Relaxed surfaces of HgZn2MgSe4 (I-4)

Miller indices refer to the conventional cell with roughly a = 5.8 Å, c = 11.6 Å. A slab's termination, or an adsorbate's site, needn't be the most stable one. Unless it was free, the lattice is the bulk crystal's, which may come from another functional.

A (110) slab (3 Hg, 3 Mg, 12 Se and 6 Zn atoms), relaxed in r2SCAN+rVV10 with the first 8 atoms held:
24
Lattice="7.1029 0 0 -2.2603 6.7337 0 0 0 24.8884" pbc="T T F"
Se 2.351 5.808 11.307
Hg 0 0 11.375
Se 0.084 2.657 11.443
Zn 2.421 3.367 11.375
Se 3.665 2.556 13.316
Mg 3.551 0 13.449
Zn -1.13 3.367 13.449
Se -1.096 5.813 13.581
Se -0.151 2.47 7.03
Se 2.435 6.11 7.145
Hg 2.04 3.629 7.702
Zn 6.825 0.23 7.771
Mg 5.986 3.323 9.24
Se -0.971 5.885 9.187
Zn 1.351 6.729 9.231
Se 3.603 2.434 9.461
Se -0.014 2.43 15.413
Hg 2.527 3.28 15.64
Se 2.518 5.979 15.569
Zn -2.227 6.713 15.605
Zn 3.24 0.255 17.11
Mg 5.672 3.581 17.146
Se -1.129 6.029 17.66
Se 3.543 2.474 17.925

A (001) slab (6 Hg, 6 Mg, 24 Se and 12 Zn atoms), relaxed in r2SCAN+rVV10 with the first 28 atoms held:
48
Lattice="8.2942 0 0 0 8.2942 0 0 0 31.6196" pbc="T T F"
Se 0.068 1.941 11.444
Se 4.079 2.206 11.444
Se 4.215 6.088 11.444
Se 8.226 6.353 11.444
Zn 0 0 12.927
Hg 4.147 0 12.927
Hg 0 4.147 12.927
Zn 4.147 4.147 12.927
Se 6.353 0.068 14.409
Se 6.088 4.079 14.409
Se 2.206 4.215 14.409
Se 1.941 8.226 14.409
Mg 2.074 2.074 15.81
Zn 6.221 2.074 15.81
Zn 2.074 6.221 15.81
Mg 6.221 6.221 15.81
Se 4.215 1.941 17.21
Se 8.226 2.206 17.21
Se 0.068 6.088 17.21
Se 4.079 6.353 17.21
Hg 0 0 18.693
Zn 4.147 0 18.693
Zn 0 4.147 18.693
Hg 4.147 4.147 18.693
Se 2.206 0.068 20.176
Se 1.941 4.079 20.176
Se 6.353 4.215 20.176
Se 6.088 8.226 20.176
Hg 0 0 5.401
Zn 4.147 0 8.499
Se 1.916 0.099 8.554
Se 1.213 4.094 8.622
Se 7.081 4.2 8.622
Se 6.378 8.196 8.554
Zn 1.985 2.117 10.016
Mg 6.308 2.078 10.003
Mg 1.986 6.216 10.003
Zn 6.309 6.178 10.016
Zn 2.083 2.028 21.602
Mg 6.256 2.007 21.605
Mg 2.038 6.287 21.605
Zn 6.211 6.266 21.602
Se 0.106 1.727 23.075
Se 4.099 1.914 23.062
Zn 4.147 4.147 23.095
Se 4.195 6.38 23.062
Se 8.188 6.568 23.075
Hg 0 4.147 23.275
